Relaxed structures: P6222 NbGe2(10-11) on Fm-3m Rh(111)

2 cells of NbGe2(10-11) on 12 of Rh(111), with [11-2-3] along [10-1]; the film is strained by −1.7% and −4.2% in the plane and +1.7% along its normal. The learned potential PET-MAD placed the film on the substrate, for up to three pairs of terminations. DFT then relaxed up to 6 Å on each side of the interface, with the rest of the substrate held and the rest of the film rigid, and the same atoms of each slab alone.

The interface (48 Ge, 24 Nb and 72 Rh atoms), relaxed in r2SCAN+rVV10:
144
Lattice="-8.0494 0 0 2.6831 -9.2946 0 0 0 40.32" pbc="T T F"
Rh -4.023 -8.521 6.912
Rh -1.339 -8.521 6.912
Rh 1.344 -8.521 6.912
Rh -5.364 -6.197 6.912
Rh -2.681 -6.197 6.912
Rh 0.002 -6.197 6.912
Rh -6.706 -3.873 6.912
Rh -4.022 -3.873 6.912
Rh -1.339 -3.873 6.912
Rh -5.364 -1.55 6.912
Rh -2.681 -1.55 6.912
Rh 0.002 -1.55 6.912
Rh -5.365 -7.748 9.051
Rh -2.682 -7.748 9.051
Rh 0.001 -7.748 9.051
Rh -4.024 -5.424 9.051
Rh -1.341 -5.424 9.051
Rh 1.342 -5.424 9.051
Rh -5.365 -3.101 9.051
Rh -2.682 -3.101 9.051
Rh 0.001 -3.101 9.051
Rh -6.707 -0.777 9.051
Rh -4.024 -0.777 9.051
Rh -1.341 -0.777 9.051
Rh -5.36 -9.29 11.214
Rh -2.677 -9.29 11.214
Rh 0.006 -9.29 11.214
Rh -4.019 -6.966 11.214
Rh -1.336 -6.966 11.214
Rh 1.347 -6.966 11.214
Rh -5.36 -4.643 11.214
Rh -2.677 -4.643 11.214
Rh 0.006 -4.643 11.214
Rh -6.702 -2.319 11.214
Rh -4.019 -2.319 11.214
Rh -1.336 -2.319 11.214
Rh -4.01 -8.526 13.414
Rh -1.34 -8.525 13.4
Rh 1.36 -8.522 13.402
Rh -5.339 -6.201 13.398
Rh -2.677 -6.206 13.407
Rh 0.005 -6.203 13.387
Rh -6.705 -3.86 13.394
Rh -4.018 -3.871 13.418
Rh -1.344 -3.852 13.406
Rh -5.371 -1.557 13.414
Rh -2.683 -1.559 13.421
Rh 0.004 -1.544 13.412
Rh 0.013 -7.745 15.543
Rh -1.339 -5.38 15.53
Rh 1.364 -5.409 15.503
Rh -5.323 -7.734 15.608
Rh -2.678 -7.744 15.619
Rh -3.996 -5.423 15.614
Rh -5.386 -3.092 15.625
Rh 0.014 -3.063 15.608
Rh -6.72 -0.769 15.629
Rh -4.044 -0.785 15.567
Rh -1.333 -0.766 15.59
Rh -2.697 -3.089 15.655
Rh 0.043 -4.71 17.649
Rh -0.062 -9.276 17.715
Rh -1.296 -6.901 17.695
Rh 1.4 -6.901 17.694
Rh -5.355 -4.702 17.739
Rh -2.631 -9.292 17.832
Rh -1.377 -2.249 17.83
Rh 2.674 -9.276 17.857
Rh -2.656 -4.642 17.895
Rh -4.06 -2.29 17.861
Rh -3.953 -6.922 18.016
Rh -6.687 -2.275 18.101
Ge 1.056 -8.254 19.565
Ge -0.239 -3.491 19.585
Ge -3.984 -8.616 19.816
Ge -5.326 -3.711 19.87
Nb -1.581 -7.693 19.991
Nb -2.841 -2.973 20.035
Nb 0.985 -5.732 20.434
Nb -0.367 -1.105 20.557
Ge -1.514 -5.174 20.984
Nb -3.96 -5.943 21.059
Nb -5.31 -1.311 21.138
Ge -2.87 -0.498 21.113
Ge -5.666 -7.8 21.76
Ge -7.016 -3.176 21.804
Ge -2.589 -8.07 22.378
Ge -0.106 -7.277 22.363
Ge -3.909 -3.44 22.387
Ge -1.45 -2.657 22.428
Ge -5.645 -5.274 22.995
Ge -6.985 -0.619 23.039
Ge -2.565 -5.499 23.503
Nb -0.081 -4.744 23.626
Ge -3.907 -0.848 23.553
Nb -1.42 -0.078 23.614
Nb -4.289 -7.364 24.245
Nb -5.623 -2.719 24.248
Nb -1.182 -7.621 24.804
Nb -2.524 -2.982 24.825
Ge 1.296 -6.812 24.859
Ge -0.044 -2.164 24.869
Ge -4.285 -4.843 25.431
Ge -5.626 -0.196 25.431
Ge -5.38 -8.967 26.059
Ge -1.133 -5.113 26.055
Ge -6.722 -4.32 26.059
Ge -2.475 -0.466 26.055
Ge -2.882 -6.934 26.714
Ge -4.223 -2.286 26.714
Ge 0.213 -7.176 27.256
Nb -5.359 -6.406 27.305
Ge -1.129 -2.529 27.256
Nb -6.701 -1.759 27.305
Nb -1.515 -9.029 27.907
Nb -2.857 -4.382 27.907
Nb 0.259 -4.65 28.479
Nb -1.082 -0.003 28.479
Ge -3.978 -8.48 28.554
Ge -5.32 -3.832 28.554
Ge -1.475 -6.498 29.142
Ge -2.816 -1.851 29.142
Ge 1.651 -6.778 29.728
Ge 0.309 -2.131 29.728
Ge -3.918 -5.975 29.751
Ge -5.26 -1.328 29.751
Ge -0.073 -8.614 30.46
Ge -1.415 -3.967 30.46
Nb -2.579 -8.077 30.904
Nb -3.921 -3.43 30.904
Ge -5.04 -8.851 30.989
Ge -6.381 -4.204 30.989
Nb -0.077 -6.058 31.579
Nb -1.418 -1.411 31.579
Nb -5.012 -6.322 32.108
Nb -6.354 -1.675 32.108
Ge -2.567 -5.507 32.292
Ge -3.909 -0.86 32.292
Ge 1.31 -8.228 32.885
Ge -0.032 -3.581 32.885
Ge -3.891 -8.531 33.423
Ge -5.232 -3.884 33.423
Ge -1.413 -7.511 33.471
Ge -2.754 -2.864 33.471

The strained slab of P6222 NbGe2(10-11) alone (48 Ge and 24 Nb atoms), relaxed in r2SCAN+rVV10:
72
Lattice="-8.0494 0 0 2.6831 -9.2946 0 0 0 28" pbc="T T F"
Ge 1.016 -8.127 6.93
Ge -0.326 -3.48 6.93
Ge -3.897 -8.656 7.457
Ge -5.238 -4.009 7.457
Nb -1.552 -7.636 7.686
Nb -2.894 -2.989 7.686
Nb 0.969 -5.692 8.274
Nb -0.372 -1.045 8.274
Ge -1.52 -5.088 8.484
Ge -2.862 -0.441 8.484
Nb -3.926 -6.002 8.829
Nb -5.267 -1.355 8.829
Ge -5.724 -7.825 9.215
Ge -7.065 -3.178 9.215
Ge -2.582 -8.107 10.015
Ge -0.119 -7.312 10.008
Ge -3.924 -3.46 10.015
Ge -1.461 -2.665 10.008
Ge -5.648 -5.283 10.653
Ge -6.989 -0.636 10.653
Ge -2.541 -5.5 11.142
Ge -3.883 -0.853 11.142
Nb -0.066 -4.742 11.206
Nb -1.407 -0.095 11.206
Nb -4.277 -7.368 11.874
Nb -5.618 -2.721 11.874
Nb -1.178 -7.628 12.441
Nb -2.52 -2.981 12.441
Ge 1.298 -6.832 12.465
Ge -0.043 -2.185 12.465
Ge -4.283 -4.855 13.044
Ge -5.625 -0.207 13.044
Ge -5.378 -8.979 13.672
Ge -1.132 -5.125 13.668
Ge -6.72 -4.331 13.672
Ge -2.473 -0.477 13.668
Ge -2.88 -6.945 14.328
Ge -4.221 -2.297 14.328
Ge 0.215 -7.187 14.869
Nb -5.357 -6.418 14.918
Ge -1.127 -2.54 14.869
Nb -6.699 -1.77 14.918
Nb -1.513 -9.04 15.52
Nb -2.855 -4.393 15.52
Nb 0.261 -4.661 16.092
Nb -1.08 -0.014 16.092
Ge -3.977 -8.491 16.167
Ge -5.318 -3.844 16.167
Ge -1.473 -6.509 16.756
Ge -2.814 -1.862 16.756
Ge 1.653 -6.79 17.341
Ge 0.311 -2.142 17.341
Ge -3.916 -5.986 17.364
Ge -5.258 -1.339 17.364
Ge -0.072 -8.625 18.074
Ge -1.413 -3.978 18.074
Nb -2.578 -8.088 18.517
Nb -3.919 -3.441 18.517
Ge -5.038 -8.862 18.602
Ge -6.379 -4.215 18.602
Nb -0.075 -6.069 19.192
Nb -1.416 -1.422 19.192
Nb -5.01 -6.334 19.721
Nb -6.352 -1.686 19.721
Ge -2.565 -5.518 19.905
Ge -3.907 -0.871 19.905
Ge 1.311 -8.239 20.498
Ge -0.03 -3.592 20.498
Ge -3.889 -8.543 21.036
Ge -5.231 -3.895 21.036
Ge -1.411 -7.522 21.084
Ge -2.753 -2.875 21.084

The interface (48 Ge, 24 Nb and 72 Rh atoms), relaxed in r2SCAN+rVV10:
144
Lattice="-8.0494 0 0 2.6831 -9.2946 0 0 0 40.32" pbc="T T F"
Rh -4.023 -8.521 6.761
Rh -1.339 -8.521 6.761
Rh 1.344 -8.521 6.761
Rh -5.364 -6.197 6.761
Rh -2.681 -6.197 6.761
Rh 0.002 -6.197 6.761
Rh -6.706 -3.873 6.761
Rh -4.022 -3.873 6.761
Rh -1.339 -3.873 6.761
Rh -5.364 -1.55 6.761
Rh -2.681 -1.55 6.761
Rh 0.002 -1.55 6.761
Rh -5.365 -7.748 8.9
Rh -2.682 -7.748 8.9
Rh 0.001 -7.748 8.9
Rh -4.024 -5.424 8.9
Rh -1.341 -5.424 8.9
Rh 1.342 -5.424 8.9
Rh -5.365 -3.101 8.9
Rh -2.682 -3.101 8.9
Rh 0.001 -3.101 8.9
Rh -6.707 -0.777 8.9
Rh -4.024 -0.777 8.9
Rh -1.341 -0.777 8.9
Rh -5.36 -9.29 11.063
Rh -2.677 -9.29 11.063
Rh 0.006 -9.29 11.063
Rh -4.019 -6.966 11.063
Rh -1.336 -6.966 11.063
Rh 1.347 -6.966 11.063
Rh -5.36 -4.643 11.063
Rh -2.677 -4.643 11.063
Rh 0.006 -4.643 11.063
Rh -6.702 -2.319 11.063
Rh -4.019 -2.319 11.063
Rh -1.336 -2.319 11.063
Rh -4.02 -3.888 13.248
Rh -1.337 -3.891 13.246
Rh -5.36 -1.549 13.241
Rh -4.013 -8.514 13.251
Rh -1.328 -8.515 13.261
Rh 1.348 -8.513 13.253
Rh -5.363 -6.2 13.271
Rh -2.672 -6.206 13.264
Rh 0.002 -6.204 13.274
Rh -6.711 -3.879 13.253
Rh -2.678 -1.551 13.251
Rh 0.005 -1.548 13.263
Rh -5.347 -3.093 15.399
Rh -2.68 -3.116 15.415
Rh -0.023 -3.114 15.417
Rh -6.697 -0.76 15.416
Rh -4.009 -0.777 15.419
Rh -1.335 -0.74 15.419
Rh -5.36 -7.743 15.457
Rh -2.668 -7.725 15.458
Rh 0 -7.733 15.5
Rh -3.997 -5.428 15.453
Rh -1.327 -5.44 15.498
Rh 1.311 -5.435 15.455
Rh -5.463 -4.596 17.53
Rh -6.726 -2.405 17.532
Rh -1.385 -2.261 17.538
Rh -2.584 -9.284 17.571
Rh -4.026 -2.34 17.617
Rh 2.652 -9.289 17.661
Rh -4.005 -7.037 17.693
Rh 1.424 -6.947 17.688
Rh -2.572 -4.597 17.688
Rh -2.681 -0.044 17.694
Rh -1.327 -6.95 17.93
Rh 0.041 -4.663 17.975
Ge -4.173 -5.262 19.317
Ge -6.581 -0.951 19.316
Ge 0.25 -7.811 19.605
Ge -1.088 -3.131 19.671
Ge -2.743 -7.467 19.934
Ge -4.235 -2.364 20.02
Nb -5.228 -8.146 20.244
Nb -6.495 -3.657 20.164
Nb -1.072 -5.544 20.703
Nb -2.346 -0.876 20.866
Ge 1.384 -6.154 21.386
Ge 0.059 -1.534 21.469
Nb -5.534 -0.621 21.625
Nb -4.201 -5.309 21.74
Ge -1.061 -8.087 22.012
Ge -2.44 -3.454 21.962
Ge 1.4 -8.617 22.693
Ge -4.202 -7.828 22.685
Ge 0.024 -4.039 22.682
Ge -5.562 -3.191 22.66
Ge -2.43 -6.043 23.391
Ge -3.779 -1.389 23.363
Ge -5.592 -5.799 23.935
Nb -1.328 -1.941 23.941
Ge -6.908 -1.15 23.913
Nb 0.004 -6.576 23.965
Nb -2.489 -8.582 24.566
Nb -3.833 -3.932 24.562
Nb -5.606 -8.323 25.149
Nb -6.948 -3.676 25.149
Ge -0.022 -9.134 25.192
Ge -1.364 -4.487 25.192
Ge -3.84 -6.469 25.763
Ge -5.181 -1.821 25.763
Ge -1.403 -6.992 26.391
Ge 1.058 -6.199 26.387
Ge -2.745 -2.345 26.391
Ge -0.283 -1.551 26.387
Ge -3.901 -9.026 27.046
Ge -5.243 -4.378 27.046
Ge 1.053 -8.783 27.588
Nb -2.765 -4.906 27.637
Ge -0.288 -4.136 27.588
Nb -4.107 -0.258 27.637
Nb -5.261 -6.924 28.214
Nb -6.603 -2.277 28.214
Nb -0.32 -6.665 28.821
Nb -1.661 -2.017 28.821
Ge -2.809 -7.482 28.852
Ge -4.151 -2.834 28.852
Ge -6.642 -4.8 29.476
Ge -7.984 -0.153 29.476
Ge -0.375 -9.168 30.061
Ge -4.209 -5.334 30.075
Ge -1.717 -4.521 30.061
Ge -5.551 -0.686 30.075
Ge 1.382 -7.326 30.848
Ge 0.041 -2.679 30.848
Nb -4.171 -7.844 31.219
Ge -1.696 -7.118 31.191
Nb -5.512 -3.196 31.219
Ge -3.037 -2.471 31.191
Nb -0.014 -5.275 31.918
Nb -1.356 -0.628 31.918
Nb -3.135 -5.023 32.437
Nb -4.477 -0.376 32.437
Ge -5.612 -5.525 32.687
Ge -6.953 -0.878 32.687
Ge 0.175 -7.782 33.199
Ge -1.167 -3.134 33.199
Ge -2.42 -7.314 33.607
Ge -3.761 -2.667 33.607

The strained slab of P6222 NbGe2(10-11) alone (48 Ge and 24 Nb atoms), relaxed in r2SCAN+rVV10:
72
Lattice="-8.0494 0 0 2.6831 -9.2946 0 0 0 28" pbc="T T F"
Ge -5.876 -6.056 6.749
Ge -7.218 -1.409 6.749
Ge 0.169 -7.841 7.245
Ge -1.172 -3.193 7.245
Ge -2.922 -7.273 7.682
Ge -4.263 -2.625 7.682
Nb -5.21 -8.398 7.942
Nb -6.552 -3.751 7.942
Nb -1.048 -5.661 8.498
Nb -2.39 -1.014 8.498
Nb -4.236 -5.361 9.14
Nb -5.578 -0.714 9.14
Ge 1.365 -6.318 9.155
Ge 0.023 -1.671 9.155
Ge -1.125 -8.184 9.584
Ge -2.466 -3.537 9.584
Ge 1.358 -8.712 10.314
Ge -4.202 -7.899 10.302
Ge 0.016 -4.064 10.314
Ge -5.544 -3.252 10.302
Ge -2.472 -6.078 10.942
Ge -3.813 -1.431 10.942
Ge -5.575 -5.851 11.532
Ge -6.917 -1.204 11.532
Nb -0.017 -6.658 11.566
Nb -1.359 -2.011 11.566
Nb -2.498 -8.637 12.176
Nb -3.839 -3.99 12.176
Ge -0.031 -9.193 12.802
Nb -5.615 -8.381 12.759
Ge -1.372 -4.545 12.802
Nb -6.956 -3.734 12.759
Ge -3.848 -6.527 13.373
Ge -5.19 -1.88 13.373
Ge -1.411 -7.051 14.001
Ge 1.05 -6.257 13.997
Ge -2.753 -2.403 14.001
Ge -0.292 -1.61 13.997
Ge -3.91 -9.084 14.656
Ge -5.251 -4.437 14.656
Ge 1.045 -8.842 15.198
Nb -2.774 -4.964 15.247
Ge -0.297 -4.194 15.198
Nb -4.115 -0.317 15.247
Nb -5.27 -6.983 15.824
Nb -6.611 -2.336 15.824
Nb -0.328 -6.723 16.431
Nb -1.67 -2.076 16.431
Ge -2.818 -7.54 16.463
Ge -4.159 -2.893 16.463
Ge 1.399 -4.859 17.086
Ge 0.057 -0.212 17.086
Ge -0.384 -9.227 17.671
Ge -4.217 -5.392 17.685
Ge -1.725 -4.58 17.671
Ge -5.559 -0.745 17.685
Ge 1.374 -7.384 18.458
Ge 0.032 -2.737 18.458
Nb -4.179 -7.902 18.829
Ge -1.704 -7.177 18.801
Nb -5.521 -3.255 18.829
Ge -3.046 -2.529 18.801
Nb -0.023 -5.334 19.529
Nb -1.364 -0.686 19.529
Nb -3.144 -5.082 20.047
Nb -4.485 -0.434 20.047
Ge -5.62 -5.584 20.297
Ge -6.962 -0.937 20.297
Ge 0.166 -7.84 20.809
Ge -1.175 -3.193 20.809
Ge -2.428 -7.373 21.217
Ge -3.77 -2.725 21.217

The interface (48 Ge, 24 Nb and 72 Rh atoms), relaxed in r2SCAN+rVV10:
144
Lattice="-8.0494 0 0 2.6831 -9.2946 0 0 0 40.32" pbc="T T F"
Rh -4.023 -8.521 6.822
Rh -1.339 -8.521 6.822
Rh 1.344 -8.521 6.822
Rh -5.364 -6.197 6.822
Rh -2.681 -6.197 6.822
Rh 0.002 -6.197 6.822
Rh -6.706 -3.873 6.822
Rh -4.022 -3.873 6.822
Rh -1.339 -3.873 6.822
Rh -5.364 -1.55 6.822
Rh -2.681 -1.55 6.822
Rh 0.002 -1.55 6.822
Rh -5.365 -7.748 8.961
Rh -2.682 -7.748 8.961
Rh 0.001 -7.748 8.961
Rh -4.024 -5.424 8.961
Rh -1.341 -5.424 8.961
Rh 1.342 -5.424 8.961
Rh -5.365 -3.101 8.961
Rh -2.682 -3.101 8.961
Rh 0.001 -3.101 8.961
Rh -6.707 -0.777 8.961
Rh -4.024 -0.777 8.961
Rh -1.341 -0.777 8.961
Rh -5.36 -9.29 11.124
Rh -2.677 -9.29 11.124
Rh 0.006 -9.29 11.124
Rh -4.019 -6.966 11.124
Rh -1.336 -6.966 11.124
Rh 1.347 -6.966 11.124
Rh -5.36 -4.643 11.124
Rh -2.677 -4.643 11.124
Rh 0.006 -4.643 11.124
Rh -6.702 -2.319 11.124
Rh -4.019 -2.319 11.124
Rh -1.336 -2.319 11.124
Rh -4.017 -8.501 13.325
Rh -1.341 -8.507 13.339
Rh 1.346 -8.511 13.303
Rh -5.35 -6.198 13.316
Rh -2.675 -6.205 13.326
Rh 0.003 -6.189 13.326
Rh -6.7 -3.875 13.32
Rh -4.011 -3.877 13.324
Rh -1.329 -3.876 13.316
Rh -5.358 -1.552 13.3
Rh -2.684 -1.551 13.312
Rh 0.019 -1.546 13.305
Rh -1.314 -0.772 15.439
Rh -5.367 -7.723 15.526
Rh 0.002 -7.692 15.513
Rh -4.03 -5.416 15.512
Rh -1.354 -5.429 15.513
Rh 1.365 -5.421 15.497
Rh -5.353 -3.092 15.506
Rh -2.667 -3.077 15.507
Rh 0.01 -3.071 15.48
Rh -4.055 -0.774 15.472
Rh -6.673 -0.738 15.462
Rh -2.663 -7.718 15.634
Rh -2.68 -0.012 17.462
Rh 0.037 -4.599 17.582
Rh -8.026 -0.044 17.605
Rh -2.727 -4.62 17.653
Rh -3.996 -2.311 17.747
Rh -6.684 -2.218 17.653
Rh -4.001 -6.933 17.791
Rh 1.296 -6.908 17.83
Rh -5.362 -4.617 17.779
Rh -1.368 -2.259 17.836
Rh -2.694 -9.28 17.902
Rh -1.316 -6.95 18.44
Ge -5.375 -8.016 19.548
Ge -1.269 -4.154 19.502
Ge -6.731 -3.578 19.534
Ge 0.086 -8.767 19.647
Ge -3.087 -6.089 19.922
Ge -4.459 -1.363 19.906
Ge -1.325 -1.74 20.417
Ge 0.039 -6.348 20.52
Nb -6.94 -0.953 20.588
Nb -5.551 -5.614 20.699
Nb -3.074 -3.61 21.293
Nb -1.736 -8.236 21.351
Nb 1.417 -8.493 21.904
Ge -4.154 -7.666 21.903
Nb 0.067 -3.843 21.877
Ge -5.497 -2.991 21.857
Ge -1.696 -5.721 22.446
Ge -3.032 -1.081 22.419
Ge 0.081 -1.33 23.035
Ge 1.434 -5.975 23.084
Ge -4.153 -5.186 23.103
Ge -5.504 -0.556 23.099
Ge -1.65 -3.149 23.737
Ge -0.305 -7.804 23.751
Ge -5.253 -8.043 24.305
Ge -6.601 -3.392 24.283
Nb -4.115 -2.62 24.344
Nb -2.769 -7.267 24.357
Nb -0.291 -5.258 24.945
Nb -1.632 -0.611 24.945
Nb -5.215 -5.522 25.54
Nb -6.556 -0.875 25.54
Ge -2.749 -4.711 25.583
Ge -4.091 -0.064 25.583
Ge 1.068 -7.376 26.154
Ge -0.273 -2.729 26.154
Ge -3.83 -7.646 26.778
Ge -1.368 -6.853 26.783
Ge -5.171 -2.999 26.778
Ge -2.71 -2.206 26.783
Ge 1.13 -4.819 27.438
Ge -0.212 -0.172 27.438
Nb -0.006 -8.939 28.029
Ge -3.825 -5.062 27.979
Nb -1.348 -4.292 28.029
Ge -5.166 -0.414 27.979
Nb -5.562 -6.915 28.599
Nb -6.903 -2.268 28.599
Nb -2.441 -7.18 29.186
Nb -3.783 -2.533 29.186
Ge 0.015 -6.362 29.335
Ge -1.326 -1.714 29.335
Ge -4.169 -9.029 29.84
Ge -5.51 -4.382 29.84
Ge -1.032 -9.268 30.442
Ge -2.373 -4.621 30.442
Ge 1.439 -8.491 30.453
Ge 0.098 -3.844 30.453
Ge -4.047 -6.474 31.251
Ge -5.389 -1.827 31.251
Nb 1.468 -5.963 31.62
Nb 0.126 -1.315 31.62
Ge -0.942 -6.722 32.133
Ge -2.283 -2.075 32.133
Nb -2.75 -8.572 32.258
Nb -4.091 -3.924 32.258
Nb 0.397 -8.854 32.758
Nb -0.945 -4.206 32.758
Ge -5.199 -8.229 33.024
Ge -6.541 -3.582 33.024
Ge -2.84 -5.985 33.583
Ge -4.182 -1.337 33.583

The strained slab of P6222 NbGe2(10-11) alone (48 Ge and 24 Nb atoms), relaxed in r2SCAN+rVV10:
72
Lattice="-8.0494 0 0 2.6831 -9.2946 0 0 0 28" pbc="T T F"
Ge 0.605 -9.223 6.744
Ge -0.736 -4.576 6.744
Ge -5.279 -7.901 6.935
Ge -6.62 -3.254 6.935
Ge -3.017 -6.125 7.546
Ge -4.359 -1.478 7.546
Ge 0.117 -6.591 7.997
Ge -1.224 -1.943 7.997
Nb -5.589 -5.49 8.216
Nb -6.931 -0.843 8.216
Nb -1.687 -8.279 8.795
Nb -3.028 -3.632 8.795
Nb 1.42 -8.481 9.443
Ge -4.157 -7.618 9.353
Nb 0.079 -3.834 9.443
Ge -5.499 -2.971 9.353
Ge -1.652 -5.736 9.896
Ge -2.994 -1.088 9.896
Ge 1.439 -5.959 10.596
Ge -4.126 -5.166 10.614
Ge 0.097 -1.312 10.596
Ge -5.468 -0.519 10.614
Ge -0.291 -7.79 11.281
Ge -1.632 -3.143 11.281
Ge -5.234 -8.012 11.806
Ge -6.576 -3.365 11.806
Nb -2.751 -7.231 11.877
Nb -4.092 -2.584 11.877
Nb -0.27 -5.236 12.47
Nb -1.611 -0.588 12.47
Nb -5.193 -5.5 13.065
Ge -2.728 -4.689 13.108
Nb -6.535 -0.853 13.065
Ge -4.07 -0.041 13.108
Ge 1.089 -7.354 13.679
Ge -0.252 -2.707 13.679
Ge -3.809 -7.624 14.303
Ge -1.347 -6.831 14.307
Ge -5.15 -2.977 14.303
Ge -2.689 -2.183 14.307
Ge 1.151 -4.797 14.963
Ge -0.191 -0.15 14.963
Ge -3.804 -5.04 15.504
Ge -5.145 -0.392 15.504
Nb 0.015 -8.917 15.553
Nb -1.327 -4.27 15.553
Nb -5.541 -6.893 16.124
Nb -6.882 -2.246 16.124
Nb -2.42 -7.158 16.71
Nb -3.762 -2.51 16.71
Ge 0.036 -6.34 16.86
Ge -1.305 -1.692 16.86
Ge -4.148 -9.007 17.365
Ge -5.489 -4.359 17.365
Ge -1.011 -9.246 17.967
Ge 1.46 -8.469 17.977
Ge -2.352 -4.598 17.967
Ge 0.119 -3.822 17.977
Ge -4.026 -6.452 18.776
Ge -5.368 -1.805 18.776
Nb 1.489 -5.94 19.145
Nb 0.147 -1.293 19.145
Ge -0.921 -6.7 19.658
Ge -2.262 -2.053 19.658
Nb -2.729 -8.549 19.782
Nb -4.07 -3.902 19.782
Nb 0.418 -8.831 20.282
Nb -0.924 -4.184 20.282
Ge -5.178 -8.207 20.549
Ge -6.52 -3.56 20.549
Ge -2.819 -5.962 21.107
Ge -4.161 -1.315 21.107
